Relaxed structures from a DFT study of cyclo[C(CF3)CHC(CF3)OSiHO] adsorbed on Ir(211)

They can include metastable forms and reference structures, such as a clean host or a free molecule. Learned potentials proposed many of the starting structures, and made any amorphous part.

A slab (C5F6H2Ir120O2Si), relaxed in rev-vdW-DF2 with the first 60 atoms held:
136
Lattice="13.643 0 0 -2.7286 13.3674 0 0 0 25" pbc="T T F"
Ir 6.822 0 6
Ir -0.273 1.337 6
Ir 6.276 2.674 6
Ir -0.819 4.01 6
Ir 5.73 5.347 6
Ir -1.364 6.684 6
Ir 5.184 8.02 6
Ir -1.91 9.357 6
Ir 4.639 10.694 6
Ir -2.456 12.031 6
Ir 2.183 0.446 6.788
Ir 8.732 1.782 6.788
Ir 1.637 3.119 6.788
Ir 8.186 4.456 6.788
Ir 1.091 5.792 6.788
Ir 7.64 7.129 6.788
Ir 0.546 8.466 6.788
Ir 7.094 9.803 6.788
Ir 0 11.139 6.788
Ir 6.549 12.476 6.788
Ir 11.187 0.891 7.575
Ir 4.093 2.228 7.575
Ir 10.642 3.565 7.575
Ir 3.547 4.901 7.575
Ir 10.096 6.238 7.575
Ir 3.002 7.575 7.575
Ir 9.55 8.912 7.575
Ir 2.456 10.248 7.575
Ir 9.004 11.585 7.575
Ir 1.91 12.922 7.575
Ir 0 0 8.363
Ir 6.549 1.337 8.363
Ir -0.546 2.674 8.363
Ir 6.003 4.01 8.363
Ir -1.091 5.347 8.363
Ir 5.457 6.684 8.363
Ir -1.637 8.02 8.363
Ir 4.912 9.357 8.363
Ir -2.183 10.694 8.363
Ir 4.366 12.031 8.363
Ir 9.004 0.446 9.151
Ir 1.91 1.782 9.151
Ir 8.459 3.119 9.151
Ir 1.364 4.456 9.151
Ir 7.913 5.792 9.151
Ir 0.819 7.129 9.151
Ir 7.367 8.466 9.151
Ir 0.273 9.803 9.151
Ir 6.822 11.139 9.151
Ir -0.273 12.476 9.151
Ir 4.366 0.891 9.938
Ir 10.914 2.228 9.938
Ir 3.82 3.565 9.938
Ir 10.369 4.901 9.938
Ir 3.274 6.238 9.938
Ir 9.823 7.575 9.938
Ir 2.729 8.912 9.938
Ir 9.277 10.248 9.938
Ir 2.183 11.585 9.938
Ir 8.732 12.922 9.938
Ir 13.346 1.333 10.719
Ir 6.249 2.668 10.716
Ir 12.8 4.006 10.72
Ir 5.703 5.34 10.717
Ir 12.253 6.682 10.724
Ir 5.164 8.017 10.713
Ir 11.722 9.355 10.712
Ir 4.611 10.691 10.718
Ir 11.162 12.023 10.722
Ir 4.065 13.364 10.717
Ir 2.148 0.437 11.455
Ir 8.695 1.775 11.452
Ir 1.604 3.115 11.454
Ir 8.148 4.453 11.461
Ir 1.058 5.789 11.458
Ir 7.603 7.131 11.47
Ir 0.514 8.458 11.458
Ir 7.061 9.788 11.47
Ir -0.032 11.131 11.455
Ir 6.51 12.464 11.461
Ir 11.194 0.893 12.258
Ir 4.095 2.239 12.267
Ir 10.646 3.567 12.259
Ir 3.541 4.924 12.293
Ir 10.095 6.246 12.26
Ir 3.01 7.578 12.273
Ir 9.544 8.911 12.252
Ir 2.457 10.226 12.294
Ir 9.008 11.579 12.259
Ir 1.916 12.914 12.268
Ir 13.634 -0.001 13.142
Ir 6.542 1.336 13.14
Ir 13.092 2.675 13.146
Ir 6.006 4.006 13.134
Ir 12.546 5.348 13.146
Ir 5.447 6.667 13.083
Ir 4.895 9.371 13.082
Ir 4.365 12.038 13.133
Ir 11.987 8.024 13.155
Ir 11.444 10.687 13.154
Ir 8.984 0.444 13.779
Ir 1.884 1.777 13.775
Ir 8.439 3.115 13.78
Ir 1.33 4.446 13.783
Ir 7.899 5.787 13.784
Ir 0.785 7.125 13.78
Ir 0.231 9.799 13.783
Ir 6.807 11.141 13.784
Ir -0.3 12.471 13.775
Ir 7.295 8.452 13.937
Ir 4.252 0.869 14.5
Ir 10.814 2.208 14.501
Ir 3.727 3.518 14.502
Ir 10.272 4.876 14.501
Ir 9.732 7.546 14.506
Ir 9.182 10.24 14.505
Ir 2.078 11.592 14.503
Ir 8.632 12.91 14.501
Ir 3.215 6.186 14.567
Ir 2.654 8.941 14.567
Si 6.262 8.242 16.034
C 4.173 6.503 16.422
O 5.522 6.758 16.394
C 3.659 9.027 16.421
O 5.001 9.319 16.395
C 3.209 7.621 16.453
H 2.277 7.431 16.988
F 4.599 4.279 17.206
H 7.2 8.433 17.174
F 3.179 11.241 17.2
C 3.919 5.422 17.481
C 3.003 9.924 17.48
F 2.607 5.107 17.583
F 1.673 9.698 17.583
F 4.331 5.847 18.697
F 3.551 9.698 18.695

A slab (C5F6H2Ir120O2Si), relaxed in rev-vdW-DF2 with the first 60 atoms held:
136
Lattice="13.643 0 0 -2.7286 13.3674 0 0 0 25" pbc="T T F"
Ir 6.822 0 6
Ir -0.273 1.337 6
Ir 6.276 2.674 6
Ir -0.819 4.01 6
Ir 5.73 5.347 6
Ir -1.364 6.684 6
Ir 5.184 8.02 6
Ir -1.91 9.357 6
Ir 4.639 10.694 6
Ir -2.456 12.031 6
Ir 2.183 0.446 6.788
Ir 8.732 1.782 6.788
Ir 1.637 3.119 6.788
Ir 8.186 4.456 6.788
Ir 1.091 5.792 6.788
Ir 7.64 7.129 6.788
Ir 0.546 8.466 6.788
Ir 7.094 9.803 6.788
Ir 0 11.139 6.788
Ir 6.549 12.476 6.788
Ir 11.187 0.891 7.575
Ir 4.093 2.228 7.575
Ir 10.642 3.565 7.575
Ir 3.547 4.901 7.575
Ir 10.096 6.238 7.575
Ir 3.002 7.575 7.575
Ir 9.55 8.912 7.575
Ir 2.456 10.248 7.575
Ir 9.004 11.585 7.575
Ir 1.91 12.922 7.575
Ir 0 0 8.363
Ir 6.549 1.337 8.363
Ir -0.546 2.674 8.363
Ir 6.003 4.01 8.363
Ir -1.091 5.347 8.363
Ir 5.457 6.684 8.363
Ir -1.637 8.02 8.363
Ir 4.912 9.357 8.363
Ir -2.183 10.694 8.363
Ir 4.366 12.031 8.363
Ir 9.004 0.446 9.151
Ir 1.91 1.782 9.151
Ir 8.459 3.119 9.151
Ir 1.364 4.456 9.151
Ir 7.913 5.792 9.151
Ir 0.819 7.129 9.151
Ir 7.367 8.466 9.151
Ir 0.273 9.803 9.151
Ir 6.822 11.139 9.151
Ir -0.273 12.476 9.151
Ir 4.366 0.891 9.938
Ir 10.914 2.228 9.938
Ir 3.82 3.565 9.938
Ir 10.369 4.901 9.938
Ir 3.274 6.238 9.938
Ir 9.823 7.575 9.938
Ir 2.729 8.912 9.938
Ir 9.277 10.248 9.938
Ir 2.183 11.585 9.938
Ir 8.732 12.922 9.938
Ir 13.347 1.328 10.723
Ir 6.247 2.669 10.72
Ir 12.801 4.005 10.719
Ir 5.7 5.341 10.721
Ir 12.255 6.68 10.719
Ir 5.154 8.015 10.721
Ir 11.709 9.357 10.723
Ir 4.61 10.688 10.72
Ir 11.168 12.027 10.723
Ir 4.072 13.363 10.717
Ir 1.059 5.786 11.449
Ir 2.154 0.436 11.465
Ir 8.693 1.775 11.458
Ir 1.607 3.101 11.459
Ir 8.147 4.448 11.455
Ir 7.601 7.122 11.455
Ir 0.511 8.472 11.459
Ir 7.057 9.796 11.455
Ir -0.03 11.137 11.465
Ir 6.512 12.468 11.458
Ir 11.191 0.892 12.262
Ir 4.101 2.2 12.295
Ir 10.647 3.566 12.261
Ir 3.553 4.884 12.273
Ir 10.101 6.24 12.26
Ir 3 7.594 12.273
Ir 9.554 8.913 12.26
Ir 2.452 10.279 12.296
Ir 9.01 11.587 12.262
Ir 1.904 12.921 12.282
Ir 13.631 0.004 13.142
Ir 6.553 1.331 13.129
Ir 13.086 2.676 13.143
Ir 6.005 4.007 13.136
Ir 12.54 5.346 13.141
Ir 5.45 6.683 13.142
Ir 11.995 8.016 13.143
Ir 4.912 9.364 13.137
Ir 11.45 10.688 13.143
Ir 4.368 12.04 13.13
Ir 8.991 0.443 13.784
Ir 1.873 1.791 13.775
Ir 8.444 3.117 13.781
Ir 1.331 4.457 13.773
Ir 7.892 5.789 13.779
Ir 0.789 7.117 13.773
Ir 7.346 8.462 13.781
Ir 0.242 9.782 13.775
Ir 6.807 11.136 13.783
Ir -0.328 12.466 13.87
Ir 10.814 2.21 14.506
Ir 3.712 3.579 14.505
Ir 10.265 4.883 14.503
Ir 3.167 6.217 14.499
Ir 9.718 7.554 14.503
Ir 2.635 8.857 14.505
Ir 9.174 10.226 14.504
Ir 8.63 12.901 14.506
Ir 4.314 0.933 14.566
Ir 2.151 11.527 14.568
Si -0.7 12.393 16.194
C 2.161 12.971 16.474
C 3.939 0.729 16.619
C 1.722 11.565 16.62
H 3.207 13.182 16.703
H -2.02 12.124 16.811
O 2.61 0.455 16.911
O 0.392 11.3 16.909
F 5.713 2.183 17.276
F 3.68 3.006 17.294
F 2.371 9.364 17.284
F 3.922 10.915 17.278
C 4.417 1.876 17.506
C 2.608 10.691 17.504
F 4.292 1.569 18.814
F 2.37 10.918 18.812

A slab (C5F6H2Ir120O2Si), relaxed in rev-vdW-DF2 with the first 60 atoms held:
136
Lattice="13.643 0 0 -2.7286 13.3674 0 0 0 25" pbc="T T F"
Ir 6.822 0 6
Ir -0.273 1.337 6
Ir 6.276 2.674 6
Ir -0.819 4.01 6
Ir 5.73 5.347 6
Ir -1.364 6.684 6
Ir 5.184 8.02 6
Ir -1.91 9.357 6
Ir 4.639 10.694 6
Ir -2.456 12.031 6
Ir 2.183 0.446 6.788
Ir 8.732 1.782 6.788
Ir 1.637 3.119 6.788
Ir 8.186 4.456 6.788
Ir 1.091 5.792 6.788
Ir 7.64 7.129 6.788
Ir 0.546 8.466 6.788
Ir 7.094 9.803 6.788
Ir 0 11.139 6.788
Ir 6.549 12.476 6.788
Ir 11.187 0.891 7.575
Ir 4.093 2.228 7.575
Ir 10.642 3.565 7.575
Ir 3.547 4.901 7.575
Ir 10.096 6.238 7.575
Ir 3.002 7.575 7.575
Ir 9.55 8.912 7.575
Ir 2.456 10.248 7.575
Ir 9.004 11.585 7.575
Ir 1.91 12.922 7.575
Ir 0 0 8.363
Ir 6.549 1.337 8.363
Ir -0.546 2.674 8.363
Ir 6.003 4.01 8.363
Ir -1.091 5.347 8.363
Ir 5.457 6.684 8.363
Ir -1.637 8.02 8.363
Ir 4.912 9.357 8.363
Ir -2.183 10.694 8.363
Ir 4.366 12.031 8.363
Ir 9.004 0.446 9.151
Ir 1.91 1.782 9.151
Ir 8.459 3.119 9.151
Ir 1.364 4.456 9.151
Ir 7.913 5.792 9.151
Ir 0.819 7.129 9.151
Ir 7.367 8.466 9.151
Ir 0.273 9.803 9.151
Ir 6.822 11.139 9.151
Ir -0.273 12.476 9.151
Ir 4.366 0.891 9.938
Ir 10.914 2.228 9.938
Ir 3.82 3.565 9.938
Ir 10.369 4.901 9.938
Ir 3.274 6.238 9.938
Ir 9.823 7.575 9.938
Ir 2.729 8.912 9.938
Ir 9.277 10.248 9.938
Ir 2.183 11.585 9.938
Ir 8.732 12.922 9.938
Ir 13.346 1.339 10.717
Ir 6.255 2.669 10.712
Ir 12.797 3.998 10.727
Ir 5.709 5.343 10.717
Ir 12.247 6.675 10.72
Ir 5.161 8.016 10.718
Ir 11.704 9.349 10.716
Ir 4.615 10.692 10.72
Ir 11.158 12.022 10.716
Ir 4.068 13.364 10.72
Ir 2.143 0.443 11.451
Ir 8.704 1.778 11.456
Ir 1.587 3.108 11.466
Ir 8.155 4.446 11.453
Ir 1.049 5.78 11.451
Ir 7.606 7.125 11.45
Ir 0.505 8.455 11.453
Ir 7.062 9.799 11.451
Ir -0.04 11.131 11.455
Ir 6.519 12.475 11.457
Ir 11.212 0.905 12.276
Ir 4.099 2.236 12.25
Ir 10.669 3.537 12.314
Ir 3.545 4.9 12.257
Ir 10.106 6.221 12.275
Ir 3.005 7.579 12.255
Ir 9.553 8.921 12.267
Ir 2.456 10.247 12.255
Ir 9.006 11.612 12.294
Ir 1.913 12.921 12.254
Ir 6.533 1.336 13.14
Ir 5.989 4.017 13.141
Ir -1.086 5.339 13.134
Ir 5.447 6.688 13.139
Ir 12.001 8.014 13.141
Ir 4.902 9.358 13.141
Ir -2.181 10.691 13.135
Ir 4.353 12.025 13.147
Ir -2.723 13.358 13.091
Ir -0.537 2.663 13.43
Ir 8.938 0.431 13.766
Ir 1.938 1.748 13.798
Ir 8.383 3.125 13.769
Ir 1.363 4.492 13.79
Ir 7.875 5.797 13.768
Ir 0.804 7.133 13.781
Ir 7.339 8.466 13.775
Ir 0.249 9.796 13.778
Ir 6.781 11.125 13.779
Ir -0.278 12.465 13.782
Ir 4.288 0.865 14.498
Ir 3.748 3.556 14.502
Ir 10.234 4.916 14.506
Ir 3.186 6.229 14.501
Ir 9.706 7.559 14.499
Ir 2.629 8.896 14.499
Ir 9.172 10.21 14.503
Ir 2.086 11.557 14.499
Ir 10.702 2.233 14.593
Ir 8.637 12.882 14.552
Si -0.024 2.305 15.74
O 13.479 0.688 16.273
C 12.255 0.081 16.399
H 1.2 2.78 16.435
C 11.061 0.945 16.498
C 11.182 2.416 16.607
O 12.425 2.988 16.761
H 10.158 0.501 16.92
F 10.581 11.434 17.134
F 10.108 4.436 17.284
F 8.947 2.581 17.431
C 9.629 12.339 17.449
C 10.188 3.098 17.545
F 8.453 11.679 17.595
F 9.95 12.864 18.655
F 10.574 2.971 18.831
